Relaxed structures from a DFT study of F on O's site in a stack of monoclinic HfO2(010) between W(110) electrodes

They can include metastable forms and reference structures, such as a clean host or a free molecule. Learned potentials proposed many of the starting structures, and made any amorphous part.

A periodic cell (FHf56O111W75), relaxed in r2SCAN:
243
Lattice="10.59 0 0 -1.6816 10.0883 0 0.0803 -0.7164 30.0287" pbc="T T T"
W 5.755 4.889 -0.003
W 0.771 6.173 0.046
W 6.137 7.565 0.015
W 5.552 2.254 0.084
W 8.526 5.533 0.135
W 3.328 6.877 0.086
W 3.215 4.245 0.157
W 4.108 0.471 2.166
W 6.842 1.151 2.152
W 9.551 1.823 2.151
W 1.662 2.483 2.187
W 4.372 3.165 2.237
W 7.093 3.845 2.233
W 9.816 4.497 2.208
W 1.91 5.174 2.249
W 7.356 6.535 2.22
W -0.525 7.204 2.225
W 2.186 7.883 2.229
W 4.897 8.563 2.18
W 7.63 9.22 2.175
W -0.262 9.892 2.165
W 4.668 5.862 2.265
W 8.079 0.145 4.398
W 0.194 0.82 4.427
W 2.895 1.488 4.434
W 5.618 2.154 4.428
W 8.332 2.83 4.421
W 5.877 4.852 4.446
W 6.139 7.552 4.428
W 8.846 8.215 4.432
W 0.945 8.898 4.439
W 3.672 9.564 4.417
W 0.443 3.498 4.455
W 3.152 4.174 4.481
W 8.591 5.523 4.457
W 0.701 6.205 4.467
W 3.412 6.875 4.458
W 6.838 1.153 6.622
W 9.575 1.802 6.645
W 4.933 8.571 6.63
W 4.123 0.489 6.653
W 1.663 2.502 6.749
W 4.382 3.176 6.69
W 7.115 3.846 6.675
W -0.741 4.529 6.704
W 1.908 5.167 6.709
W 4.666 5.873 6.656
W 7.387 6.524 6.681
W -0.536 7.183 6.713
W 2.187 7.881 6.671
W 7.608 9.205 6.655
W -0.263 9.888 6.678
W 8.368 2.866 8.719
W 3.359 6.894 8.727
W 3.216 4.234 8.849
W 6.101 7.525 8.85
W 3.684 9.573 8.791
W 8.055 0.165 8.91
W 0.058 0.758 8.858
W 2.965 1.5 8.92
W 5.652 2.134 8.894
W 5.912 4.868 8.878
W 0.867 8.927 8.877
W 0.656 6.228 8.985
W 8.819 8.19 8.961
W 0.485 3.502 9.111
W 8.581 5.476 9.083
O 2.308 3.045 10.299
O 2.617 0.128 10.626
O 0.085 1.879 10.57
O 4.511 4.78 10.57
O 5.568 7.51 10.847
O 3.628 9.48 10.813
O 7.97 0.044 10.887
O 5.896 2.373 11.021
Hf 7.319 8.484 11.421
Hf 7.817 3.473 11.497
Hf 1.961 8.623 11.524
Hf 3.967 2.939 11.569
Hf 0.996 0.732 11.931
Hf 0.12 5.696 11.905
Hf 5.445 5.908 12.028
Hf 6.36 0.557 12.073
O 1.808 6.835 12.506
O 2.66 1.78 12.669
O 7.938 1.852 12.722
O 7.148 6.867 12.716
O 9.23 4.381 12.82
O 8.517 9.494 12.878
O 6.606 4.406 13.017
O 4.001 4.405 13.056
O 1.232 4.486 13.114
O 0.578 9.364 13.094
O 3.18 9.486 13.184
O 5.158 1.92 13.309
O -0.808 6.849 13.315
O 5.843 9.412 13.278
O 4.416 6.885 13.435
O 0.09 1.788 13.462
Hf 2.699 5.767 14.045
Hf 8.943 0.736 14.106
Hf 8.095 5.748 14.068
Hf 3.59 0.725 14.153
Hf 0.088 3.503 14.529
Hf -0.758 8.512 14.495
Hf 5.344 3.552 14.609
Hf 4.511 8.561 14.63
O 8.935 2.469 15.217
O 2.745 7.486 15.226
O 8.11 7.487 15.204
O 3.649 2.455 15.298
O 10.313 -0.169 15.603
O 2.33 -0.142 15.619
O 1.517 4.887 15.619
O 6.799 4.897 15.561
O 9.456 4.91 15.621
O 4.985 -0.137 15.739
O 7.672 -0.112 15.687
O 4.146 4.919 15.687
O 6.301 2.439 16.018
O 0.145 7.502 16.018
O 0.965 2.46 16.071
O 5.456 7.507 16.07
Hf 2.714 3.53 16.743
Hf 8.021 3.508 16.695
Hf 1.895 8.536 16.738
Hf 7.201 8.565 16.694
Hf 1.034 0.668 17.047
Hf 0.136 5.768 17.125
Hf 6.294 0.725 17.172
Hf 5.426 5.781 17.161
O 2.656 1.78 17.849
O 8.048 1.793 17.831
O 1.872 6.814 17.823
O 7.179 6.835 17.806
O 3.992 4.398 18.207
O 6.645 4.388 18.231
O 9.305 4.391 18.173
O 0.515 9.414 18.245
O 3.166 9.424 18.224
O 8.47 9.55 18.155
O 1.342 4.39 18.295
O 5.818 9.42 18.29
F 0.094 1.848 18.616
O 5.361 1.8 18.628
O -0.762 6.827 18.623
O 4.519 6.829 18.649
Hf 3.636 0.753 19.317
Hf 2.79 5.794 19.332
Hf 8.068 5.78 19.287
Hf 8.856 0.702 19.36
Hf 5.363 3.534 19.748
Hf -0.744 8.547 19.743
Hf 0.068 3.649 19.817
Hf 4.526 8.563 19.773
O 3.637 2.49 20.402
O 8.96 2.49 20.367
O 2.801 7.513 20.447
O 8.101 7.52 20.37
O 6.796 4.914 20.738
O 2.355 -0.137 20.756
O 7.626 -0.133 20.768
O 10.287 -0.114 20.811
O 1.489 4.957 20.8
O 4.992 -0.121 20.881
O 4.144 4.91 20.899
O 9.441 4.943 20.887
O 1.002 2.478 21.154
O 6.284 2.455 21.196
O 0.159 7.528 21.238
O 5.474 7.483 21.206
Hf 2.707 3.546 21.925
Hf 7.976 3.528 21.897
Hf 7.187 8.538 21.892
Hf 1.888 8.605 21.934
Hf 0.996 0.728 22.306
Hf 6.232 0.78 22.387
Hf 0.144 5.816 22.403
Hf 5.408 5.797 22.388
O 2.718 1.806 22.943
O 8.003 1.775 22.951
O 7.173 6.845 23.051
O 1.858 6.901 23.096
O 6.601 4.357 23.344
O 5.808 9.365 23.308
O 8.508 9.363 23.346
O 1.334 4.394 23.434
O 9.268 4.383 23.396
O 3.941 4.454 23.449
O 0.527 9.468 23.432
O 3.168 9.472 23.4
O 0.088 1.769 23.739
O 4.484 6.868 23.844
O 5.335 1.884 23.859
O -0.725 6.854 23.857
Hf 8.909 0.634 24.375
Hf 3.579 0.822 24.54
Hf 8.101 5.748 24.484
Hf 2.751 5.814 24.556
Hf 4.561 8.663 24.926
Hf -0.008 3.434 24.951
Hf 5.276 3.602 25.011
Hf -0.646 8.617 25.035
O 7.367 0.156 25.609
O 9.078 2.185 25.614
O 3.473 2.563 25.644
O 6.683 5.007 25.728
O 2.378 -0.095 25.93
O 4.944 -0.018 25.932
O 1.315 4.967 25.915
O 8.593 7.199 25.905
O 3.091 7.421 25.948
O 10.126 -0.374 26.061
O 9.262 4.649 26.126
O 3.96 4.955 26.217
O 5.843 7.615 26.281
O 0.537 7.597 26.419
O 0.852 2.417 26.505
O 6.138 2.679 26.59
Hf 2.44 3.623 27.104
Hf 1.984 8.92 27.181
Hf -0.202 5.973 27.34
Hf 6.419 0.763 27.391
Hf 9.933 1.247 27.4
Hf 7.505 4.093 27.375
Hf 7.496 8.093 27.38
Hf 4.522 6.594 27.499
O 8.243 -0.266 27.898
O 8.21 2.186 27.909
O 4.016 8.746 27.876
O 8.519 5.999 28.228
O 0.633 4.34 28.324
O 6.004 5.284 28.25
O 4.502 0.858 28.409
O 2.34 2.409 28.762
W 8.169 -0.583 29.941
W 3.008 0.711 29.876
W 8.379 2.207 29.942
W 0.527 2.717 29.949
W 3.735 8.716 29.891
W 0.324 0.002 29.963
W 8.958 7.449 29.962
W 1.029 8.156 29.971

A periodic cell (Hf56O112W75), relaxed in HSE06:
243
Lattice="10.59 0 0 -1.6816 10.0883 0 0.0803 -0.7164 30.0287" pbc="T T T"
W 5.766 4.9 0.015
W 6.151 7.563 0.04
W 5.568 2.263 0.103
W 8.533 5.54 0.145
W 0.789 6.174 0.063
W 3.341 6.88 0.112
W 3.222 4.242 0.177
W 4.121 0.472 2.181
W 6.851 1.15 2.155
W 9.564 1.825 2.156
W 1.672 2.482 2.199
W 4.384 3.167 2.242
W 7.108 3.847 2.246
W 9.824 4.498 2.212
W 7.37 6.537 2.224
W -0.512 7.203 2.234
W 2.201 7.885 2.243
W 4.911 8.563 2.19
W 7.644 9.223 2.187
W -0.248 9.894 2.176
W 1.923 5.173 2.256
W 4.681 5.86 2.279
W 8.093 0.146 4.403
W 0.204 0.823 4.431
W 2.909 1.489 4.435
W 5.633 2.155 4.436
W 8.343 2.83 4.419
W 5.889 4.854 4.444
W 6.152 7.555 4.431
W 8.857 8.218 4.434
W 0.955 8.898 4.446
W 3.685 9.569 4.425
W 0.456 3.498 4.456
W 3.166 4.174 4.488
W 8.606 5.523 4.463
W 0.713 6.206 4.468
W 3.424 6.877 4.463
W 6.849 1.156 6.621
W 9.587 1.805 6.647
W 4.947 8.576 6.634
W 4.137 0.487 6.654
W 1.675 2.501 6.745
W 4.393 3.176 6.687
W 7.13 3.844 6.678
W -0.73 4.531 6.691
W 1.921 5.165 6.705
W 4.679 5.876 6.655
W 7.4 6.531 6.677
W -0.522 7.184 6.707
W 2.204 7.88 6.668
W 7.618 9.209 6.653
W -0.25 9.888 6.675
W 8.37 2.87 8.705
W 3.379 6.893 8.713
W 3.225 4.234 8.842
W 6.115 7.53 8.845
W 3.691 9.578 8.791
W 8.062 0.169 8.918
W 0.066 0.76 8.857
W 2.971 1.505 8.913
W 5.657 2.132 8.89
W 5.914 4.877 8.863
W 0.883 8.933 8.869
W 8.574 5.473 9.048
W 0.665 6.229 8.953
W 8.829 8.195 8.951
W 0.507 3.501 9.097
O 2.309 3.043 10.27
O 0.096 1.883 10.537
O 2.616 0.137 10.605
O 4.528 4.777 10.554
O 5.582 7.518 10.833
O 3.623 9.459 10.81
O 7.974 0.039 10.877
O 5.884 2.385 11.007
Hf 7.325 8.482 11.43
Hf 7.794 3.471 11.517
Hf 3.963 2.947 11.578
Hf 1.945 8.657 11.559
Hf 0.988 0.746 11.937
Hf 0.106 5.733 11.915
Hf 5.429 5.929 12.025
Hf 6.351 0.561 12.054
O 1.798 6.854 12.49
O 2.647 1.79 12.66
O 7.923 1.858 12.707
O 7.129 6.875 12.718
O 9.201 4.424 12.778
O 8.503 9.511 12.882
O 3.987 4.425 13.038
O 6.589 4.421 12.992
O 1.202 4.526 13.118
O 0.556 9.39 13.08
O 3.161 9.512 13.176
O 5.138 1.938 13.278
O -0.816 6.879 13.316
O 5.822 9.435 13.27
O 0.063 1.806 13.435
O 4.393 6.904 13.419
Hf 8.935 0.737 14.121
Hf 2.69 5.785 14.056
Hf 8.098 5.772 14.078
Hf 3.57 0.739 14.177
Hf 0.09 3.505 14.541
Hf -0.764 8.547 14.534
Hf 5.335 3.558 14.603
Hf 4.497 8.572 14.637
O 8.935 2.475 15.21
O 2.736 7.503 15.223
O 8.115 7.5 15.206
O 3.653 2.474 15.278
O 6.795 4.895 15.544
O 2.316 -0.148 15.607
O 10.288 -0.148 15.624
O 1.515 4.899 15.613
O 9.454 4.91 15.601
O 4.968 -0.129 15.73
O 7.649 -0.12 15.678
O 4.141 4.923 15.677
O 6.29 2.443 15.998
O 0.994 2.47 16.03
O 0.139 7.5 16.017
O 5.447 7.5 16.056
Hf 2.709 3.535 16.741
Hf 8.005 3.51 16.692
Hf 1.861 8.556 16.741
Hf 7.183 8.557 16.708
Hf 0.132 5.769 17.134
Hf 0.965 0.739 17.151
Hf 6.278 0.733 17.176
Hf 5.418 5.787 17.17
O 2.686 1.783 17.821
O 7.993 1.8 17.818
O 1.85 6.829 17.832
O 7.162 6.819 17.808
O 9.288 4.399 18.149
O 3.985 4.409 18.209
O 6.632 4.384 18.23
O 3.155 9.433 18.221
O 8.454 9.442 18.165
O 1.34 4.396 18.271
O 0.501 9.436 18.255
O 5.809 9.431 18.276
O 0.05 1.789 18.63
O 5.343 1.799 18.635
O -0.775 6.818 18.625
O 4.505 6.833 18.645
Hf 8.911 0.736 19.309
Hf 3.621 0.752 19.315
Hf 2.772 5.794 19.333
Hf 8.076 5.764 19.295
Hf 5.349 3.529 19.748
Hf -0.759 8.539 19.739
Hf 0.06 3.514 19.751
Hf 4.529 8.571 19.765
O 3.62 2.488 20.4
O 8.913 2.477 20.389
O 2.809 7.509 20.45
O 8.108 7.489 20.392
O 6.782 4.902 20.742
O 2.35 -0.153 20.766
O 10.283 -0.154 20.841
O 7.633 -0.144 20.766
O 1.492 4.919 20.789
O 4.985 -0.131 20.88
O 4.137 4.9 20.906
O 9.432 4.899 20.875
O 0.99 2.468 21.208
O 6.263 2.458 21.214
O 0.17 7.507 21.23
O 5.472 7.48 21.205
Hf 2.694 3.533 21.922
Hf 7.97 3.523 21.89
Hf 7.178 8.538 21.875
Hf 1.881 8.584 21.926
Hf 0.995 0.715 22.308
Hf 6.238 0.769 22.365
Hf 0.138 5.782 22.359
Hf 5.403 5.796 22.381
O 2.714 1.792 22.959
O 7.992 1.769 22.965
O 7.154 6.839 23.054
O 1.852 6.881 23.093
O 5.803 9.362 23.319
O 1.326 4.389 23.446
O 6.59 4.361 23.355
O 9.261 4.363 23.407
O 8.497 9.351 23.375
O 0.523 9.451 23.433
O 3.166 9.464 23.405
O 3.934 4.446 23.462
O 0.079 1.746 23.763
O -0.731 6.821 23.845
O 5.335 1.864 23.872
O 4.47 6.856 23.856
Hf 8.898 0.628 24.368
Hf 3.582 0.805 24.531
Hf 8.086 5.738 24.467
Hf 2.739 5.8 24.547
Hf -0.016 3.424 24.943
Hf 4.554 8.656 24.915
Hf 5.274 3.585 25.004
Hf -0.659 8.584 25.01
O 7.372 0.129 25.625
O 9.087 2.162 25.637
O 3.482 2.543 25.657
O 6.683 4.983 25.738
O 2.387 -0.141 25.919
O 1.316 4.937 25.929
O 8.557 7.197 25.873
O 4.942 -0.042 25.95
O 3.085 7.405 25.962
O 10.132 -0.395 26.098
O 9.259 4.634 26.151
O 3.951 4.942 26.236
O 5.828 7.606 26.314
O 0.513 7.562 26.433
O 0.854 2.408 26.513
O 6.146 2.668 26.602
Hf 2.446 3.597 27.102
Hf 1.972 8.881 27.162
Hf 6.423 0.75 27.391
Hf 9.933 1.245 27.387
Hf 7.493 4.082 27.382
Hf -0.191 5.93 27.356
Hf 7.499 8.093 27.362
Hf 4.513 6.578 27.503
O 8.249 -0.269 27.917
O 8.217 2.181 27.925
O 4.002 8.733 27.894
O 8.539 6.043 28.24
O 6.024 5.319 28.278
O 0.654 4.315 28.355
O 4.536 0.863 28.459
O 2.353 2.402 28.785
W 8.181 -0.594 29.946
W 3.028 0.724 29.893
W 8.388 2.212 29.95
W 3.736 8.708 29.887
W 0.343 -0.003 29.988
W 0.548 2.735 29.957
W 8.967 7.446 29.981
W 1.039 8.165 29.996

A periodic cell (FHf56O111W75), relaxed in HSE06:
243
Lattice="10.59 0 0 -1.6816 10.0883 0 0.0803 -0.7164 30.0287" pbc="T T T"
W 5.794 4.904 0.022
W 6.169 7.565 0.041
W 5.591 2.263 0.109
W 8.559 5.545 0.146
W 0.815 6.178 0.068
W 3.369 6.884 0.117
W 3.248 4.244 0.184
W 4.154 0.475 2.191
W 6.881 1.152 2.163
W 9.594 1.829 2.165
W 1.703 2.486 2.204
W -0.735 4.503 2.217
W 7.401 6.54 2.232
W -0.482 7.205 2.239
W 4.942 8.566 2.2
W 7.673 9.226 2.19
W -0.217 9.896 2.183
W 4.417 3.17 2.251
W 7.139 3.848 2.253
W 1.954 5.175 2.264
W 4.713 5.862 2.288
W 2.234 7.887 2.25
W 8.126 0.149 4.415
W 0.239 0.825 4.434
W 2.947 1.488 4.442
W 8.378 2.832 4.428
W 6.188 7.554 4.44
W 8.894 8.218 4.439
W 3.72 9.568 4.437
W 5.669 2.159 4.452
W 0.493 3.498 4.466
W 3.202 4.176 4.497
W 5.923 4.855 4.457
W 8.642 5.52 4.47
W 0.753 6.212 4.476
W 3.461 6.879 4.476
W 0.992 8.898 4.453
W 6.89 1.153 6.638
W 4.174 0.491 6.668
W 9.625 1.801 6.658
W 1.717 2.502 6.748
W 4.436 3.169 6.705
W 7.172 3.839 6.706
W -0.692 4.53 6.696
W 1.965 5.169 6.717
W 4.716 5.874 6.669
W 7.439 6.529 6.676
W -0.482 7.18 6.718
W 2.253 7.879 6.691
W 4.976 8.58 6.651
W 7.659 9.21 6.651
W -0.207 9.889 6.675
W 8.424 2.854 8.727
W 0.121 0.759 8.849
W 3.265 4.231 8.844
W 3.421 6.89 8.756
W 6.187 7.52 8.803
W 3.757 9.602 8.83
W 8.109 0.14 8.942
W 3.018 1.495 8.944
W 5.953 4.871 8.874
W 0.917 8.936 8.866
W 5.676 2.095 8.957
W 0.727 6.229 8.95
W 8.893 8.182 8.954
W 0.548 3.505 9.088
W 8.624 5.452 9.098
O 2.318 3.054 10.266
O 0.114 1.882 10.524
O 2.651 0.128 10.63
O 4.54 4.8 10.56
O 5.697 7.41 10.781
O 3.717 9.059 10.811
O 8.077 -0.058 10.897
O 5.898 2.509 11.037
Hf 7.406 8.378 11.416
Hf 7.777 3.506 11.502
Hf 1.931 8.592 11.542
Hf 3.948 2.962 11.582
Hf 6.347 0.542 11.807
Hf 0.978 0.727 11.925
Hf 0.021 5.689 11.89
Hf 5.407 5.926 12.061
O 1.703 6.825 12.492
O 7.895 1.837 12.623
O 2.6 1.808 12.657
O 7.06 6.897 12.816
O 9.18 4.383 12.857
O 8.486 9.486 12.884
O 6.568 4.431 13.03
O 3.952 4.435 13.052
O 1.16 4.503 13.112
O 0.533 9.387 13.095
O 3.127 9.559 13.092
O 5.746 9.47 13.229
O 5.095 1.956 13.25
O -0.884 6.865 13.296
O 0.023 1.787 13.422
O 4.306 6.929 13.371
Hf 8.862 0.739 14.047
Hf 2.632 5.779 14.033
Hf 3.557 0.747 14.117
Hf 8.057 5.749 14.101
Hf 0.035 3.489 14.511
Hf -0.804 8.525 14.495
Hf 5.298 3.542 14.597
Hf 4.463 8.604 14.568
O 8.87 2.47 15.179
O 2.695 7.509 15.191
O 8.104 7.478 15.243
O 3.617 2.46 15.289
O 10.265 -0.166 15.589
O 2.293 -0.14 15.608
O 1.476 4.885 15.614
O 6.758 4.891 15.57
O 9.419 4.894 15.63
O 4.946 -0.131 15.703
O 7.628 -0.111 15.662
O 4.105 4.921 15.672
O 6.264 2.441 16.008
O 0.121 7.501 16.005
O 5.418 7.517 16.015
O 0.93 2.459 16.053
Hf 2.674 3.533 16.732
Hf 7.981 3.502 16.69
Hf 1.857 8.539 16.715
Hf 7.152 8.575 16.677
Hf 0.998 0.669 17.029
Hf 0.103 5.774 17.117
Hf 5.387 5.8 17.136
Hf 6.255 0.726 17.152
O 2.613 1.786 17.842
O 8.004 1.792 17.825
O 1.833 6.821 17.816
O 7.119 6.853 17.81
O 8.432 9.56 18.147
O 3.955 4.409 18.198
O 6.606 4.404 18.222
O 9.265 4.399 18.175
O 0.479 9.423 18.237
O 3.131 9.438 18.204
O 1.305 4.402 18.289
O 5.779 9.434 18.281
O 5.32 1.804 18.614
F 0.053 1.857 18.602
O -0.808 6.833 18.61
O 4.472 6.84 18.63
Hf 3.604 0.758 19.304
Hf 2.758 5.8 19.321
Hf 8.029 5.791 19.274
Hf 8.825 0.704 19.352
Hf 5.333 3.535 19.736
Hf -0.773 8.548 19.736
Hf 0.036 3.648 19.812
Hf 4.493 8.562 19.763
O 3.617 2.49 20.401
O 8.94 2.487 20.368
O 2.78 7.514 20.444
O 8.081 7.521 20.373
O 6.771 4.908 20.734
O 2.33 -0.141 20.752
O 7.602 -0.141 20.762
O 10.261 -0.118 20.807
O 1.465 4.95 20.797
O 4.965 -0.126 20.875
O 4.119 4.906 20.895
O 9.416 4.937 20.89
O 0.984 2.48 21.151
O 6.267 2.456 21.187
O 0.144 7.526 21.23
O 5.452 7.484 21.2
Hf 2.684 3.542 21.922
Hf 7.952 3.528 21.894
Hf 7.161 8.537 21.89
Hf 1.863 8.603 21.931
Hf 0.976 0.733 22.303
Hf 6.214 0.78 22.376
Hf 0.127 5.817 22.397
Hf 5.387 5.798 22.382
O 2.693 1.806 22.953
O 7.975 1.778 22.956
O 7.146 6.843 23.048
O 1.838 6.901 23.101
O 6.582 4.364 23.344
O 5.787 9.374 23.31
O 8.484 9.374 23.347
O 1.318 4.402 23.438
O 9.252 4.385 23.404
O 0.505 9.471 23.428
O 3.15 9.476 23.401
O 3.926 4.456 23.452
O 0.062 1.774 23.737
O 4.465 6.866 23.85
O 5.318 1.878 23.859
O -0.745 6.85 23.854
Hf 8.893 0.642 24.375
Hf 3.572 0.816 24.538
Hf 8.082 5.75 24.483
Hf 2.741 5.811 24.556
Hf 4.552 8.662 24.93
Hf -0.019 3.434 24.958
Hf 5.27 3.591 25.017
Hf -0.66 8.602 25.033
O 7.366 0.141 25.619
O 9.085 2.176 25.633
O 3.481 2.552 25.654
O 6.684 4.987 25.737
O 2.386 -0.129 25.924
O 4.938 -0.032 25.946
O 1.32 4.948 25.925
O 8.549 7.215 25.874
O 3.085 7.412 25.962
O 10.128 -0.375 26.074
O 9.263 4.653 26.15
O 3.955 4.948 26.228
O 5.829 7.615 26.305
O 0.512 7.575 26.437
O 0.856 2.416 26.511
O 6.152 2.671 26.594
Hf 2.445 3.608 27.115
Hf 1.979 8.893 27.178
Hf 6.429 0.754 27.405
Hf 9.937 1.243 27.409
Hf 7.501 4.082 27.39
Hf -0.178 5.943 27.378
Hf 7.498 8.094 27.38
Hf 4.524 6.584 27.515
O 8.257 -0.266 27.913
O 8.221 2.181 27.927
O 4.011 8.74 27.891
O 8.548 6.054 28.24
O 6.034 5.315 28.275
O 0.682 4.32 28.351
O 4.547 0.868 28.455
O 2.376 2.405 28.789
W 3.054 0.728 29.903
W 3.759 8.714 29.896
W 8.202 -0.585 29.954
W 0.361 0.005 29.984
W 8.415 2.216 29.957
W 0.569 2.741 29.962
W 8.991 7.453 29.987
W 1.068 8.171 30.005

A periodic cell (Hf56O112W75), relaxed in HSE06:
243
Lattice="10.59 0 0 -1.6816 10.0883 0 0.0803 -0.7164 30.0287" pbc="T T T"
W 5.795 4.909 0.023
W 6.172 7.569 0.047
W 5.595 2.269 0.112
W 8.556 5.55 0.146
W 0.819 6.182 0.068
W 3.37 6.888 0.123
W 3.249 4.249 0.185
W 4.153 0.48 2.19
W 6.882 1.156 2.162
W 9.595 1.832 2.164
W 1.704 2.49 2.205
W 4.416 3.175 2.25
W -0.734 4.507 2.214
W 7.401 6.544 2.231
W -0.482 7.209 2.239
W 4.942 8.57 2.2
W 7.674 9.23 2.193
W -0.216 9.901 2.185
W 7.139 3.853 2.254
W 1.955 5.179 2.264
W 4.712 5.866 2.289
W 2.234 7.893 2.253
W 8.125 0.154 4.415
W 0.238 0.83 4.435
W 2.947 1.494 4.443
W 5.668 2.164 4.45
W 8.378 2.837 4.427
W 6.187 7.559 4.44
W 8.892 8.223 4.439
W 3.719 9.574 4.437
W 0.492 3.504 4.465
W 3.201 4.181 4.497
W 5.922 4.86 4.456
W 8.641 5.526 4.47
W 0.751 6.216 4.475
W 3.46 6.884 4.477
W 0.99 8.904 4.454
W 6.889 1.159 6.636
W 4.976 8.586 6.65
W 4.173 0.496 6.665
W 9.624 1.806 6.657
W 1.713 2.507 6.749
W 4.435 3.178 6.704
W 7.169 3.844 6.7
W -0.694 4.536 6.696
W 1.963 5.174 6.716
W 4.715 5.881 6.67
W 7.438 6.535 6.677
W -0.482 7.185 6.716
W 2.25 7.885 6.69
W 7.659 9.216 6.654
W -0.209 9.894 6.676
W 8.416 2.863 8.722
W 3.257 4.239 8.844
W 3.415 6.896 8.75
W 6.187 7.53 8.812
W 3.751 9.61 8.823
W 8.101 0.151 8.943
W 0.116 0.76 8.857
W 3.015 1.507 8.941
W 5.671 2.105 8.944
W 5.955 4.878 8.877
W 0.915 8.941 8.864
W 0.718 6.24 8.951
W 8.885 8.186 8.959
W 0.547 3.512 9.089
W 8.615 5.457 9.072
O 2.318 3.06 10.267
O 0.105 1.888 10.517
O 4.553 4.802 10.548
O 2.643 0.141 10.615
O 5.676 7.429 10.781
O 3.696 9.114 10.809
O 8.051 -0.033 10.892
O 5.892 2.496 11.028
Hf 7.386 8.409 11.43
Hf 7.776 3.498 11.524
Hf 3.948 2.967 11.597
Hf 1.922 8.619 11.568
Hf 6.33 0.549 11.856
Hf 0.973 0.744 11.943
Hf 0.04 5.716 11.914
Hf 5.404 5.936 12.064
O 1.724 6.841 12.49
O 7.892 1.841 12.637
O 2.602 1.813 12.658
O 9.176 4.412 12.824
O 7.075 6.893 12.788
O 8.48 9.502 12.888
O 3.955 4.447 13.038
O 6.568 4.435 13.014
O 1.164 4.521 13.114
O 0.522 9.399 13.082
O 3.12 9.563 13.105
O 5.098 1.958 13.242
O 5.749 9.469 13.229
O -0.866 6.886 13.305
O 0.017 1.804 13.413
O 4.321 6.936 13.382
Hf 8.87 0.737 14.078
Hf 2.644 5.79 14.054
Hf 8.071 5.767 14.108
Hf 3.544 0.749 14.15
Hf 0.05 3.497 14.527
Hf -0.798 8.556 14.536
Hf 5.306 3.548 14.6
Hf 4.464 8.608 14.594
O 8.88 2.479 15.179
O 2.694 7.523 15.193
O 8.102 7.494 15.23
O 3.624 2.478 15.268
O 2.287 -0.142 15.601
O 10.25 -0.142 15.615
O 1.484 4.902 15.608
O 6.765 4.896 15.558
O 9.427 4.904 15.612
O 4.939 -0.118 15.703
O 7.617 -0.115 15.656
O 4.11 4.929 15.663
O 6.258 2.443 15.996
O 0.959 2.472 16.022
O 0.115 7.5 16.011
O 5.413 7.51 16.02
Hf 2.68 3.537 16.732
Hf 7.979 3.506 16.691
Hf 1.834 8.56 16.723
Hf 7.149 8.568 16.695
Hf 0.935 0.738 17.137
Hf 0.108 5.772 17.129
Hf 6.249 0.731 17.163
Hf 5.391 5.8 17.151
O 2.659 1.787 17.813
O 7.97 1.797 17.809
O 1.828 6.833 17.822
O 7.127 6.83 17.804
O 3.962 4.413 18.198
O 6.607 4.39 18.224
O 9.263 4.399 18.151
O 0.476 9.44 18.248
O 3.131 9.438 18.204
O 8.428 9.444 18.159
O 1.316 4.4 18.267
O 5.782 9.435 18.265
O 0.027 1.792 18.625
O 5.321 1.801 18.627
O -0.8 6.821 18.619
O 4.479 6.84 18.634
Hf 8.891 0.738 19.301
Hf 3.597 0.755 19.302
Hf 2.751 5.797 19.321
Hf 8.048 5.77 19.283
Hf 0.039 3.516 19.745
Hf 5.33 3.532 19.739
Hf -0.779 8.541 19.732
Hf 4.509 8.572 19.757
O 3.6 2.49 20.392
O 8.893 2.477 20.384
O 2.79 7.511 20.442
O 8.089 7.493 20.387
O 6.764 4.905 20.738
O 2.333 -0.15 20.761
O 10.267 -0.151 20.838
O 7.615 -0.142 20.761
O 1.476 4.92 20.784
O 4.968 -0.13 20.873
O 4.12 4.902 20.9
O 9.414 4.901 20.874
O 0.973 2.471 21.206
O 6.246 2.462 21.208
O 0.155 7.51 21.225
O 5.453 7.484 21.2
Hf 2.68 3.534 21.916
Hf 7.956 3.526 21.884
Hf 7.163 8.541 21.869
Hf 1.867 8.586 21.919
Hf 0.982 0.717 22.303
Hf 6.227 0.769 22.356
Hf 0.126 5.783 22.351
Hf 5.389 5.795 22.372
O 2.706 1.793 22.956
O 7.982 1.771 22.961
O 7.143 6.839 23.045
O 1.844 6.882 23.088
O 5.793 9.366 23.317
O 1.317 4.392 23.443
O 6.578 4.363 23.351
O 9.25 4.362 23.407
O 8.487 9.354 23.372
O 0.513 9.453 23.428
O 3.157 9.464 23.402
O 3.926 4.445 23.459
O 0.073 1.748 23.763
O -0.737 6.821 23.84
O 5.33 1.862 23.87
O 4.464 6.856 23.856
Hf 8.891 0.634 24.364
Hf 3.578 0.804 24.525
Hf 8.076 5.743 24.458
Hf 2.733 5.801 24.54
Hf -0.021 3.426 24.942
Hf 4.55 8.658 24.912
Hf 5.273 3.583 25
Hf -0.666 8.583 25.003
O 7.372 0.125 25.627
O 9.084 2.164 25.64
O 3.483 2.54 25.655
O 6.684 4.979 25.736
O 2.388 -0.148 25.916
O 1.318 4.935 25.927
O 8.537 7.207 25.852
O 4.94 -0.044 25.952
O 3.082 7.403 25.965
O 10.135 -0.393 26.1
O 9.261 4.64 26.162
O 3.953 4.941 26.237
O 5.826 7.608 26.317
O 0.504 7.557 26.433
O 0.855 2.41 26.514
O 6.151 2.666 26.601
Hf 2.452 3.594 27.098
Hf 1.971 8.873 27.156
Hf 6.43 0.748 27.392
Hf 9.94 1.244 27.39
Hf 7.497 4.079 27.378
Hf -0.177 5.924 27.364
Hf 7.506 8.093 27.359
Hf 4.519 6.575 27.502
O 8.258 -0.267 27.92
O 8.225 2.182 27.931
O 4.007 8.733 27.897
O 8.553 6.084 28.238
O 6.04 5.326 28.278
O 0.683 4.319 28.361
O 4.562 0.875 28.471
O 2.382 2.41 28.79
W 8.204 -0.589 29.948
W 3.054 0.731 29.899
W 3.76 8.717 29.889
W 0.365 0.008 29.994
W 8.416 2.221 29.955
W 0.574 2.742 29.961
W 8.994 7.457 29.988
W 1.067 8.172 30.008
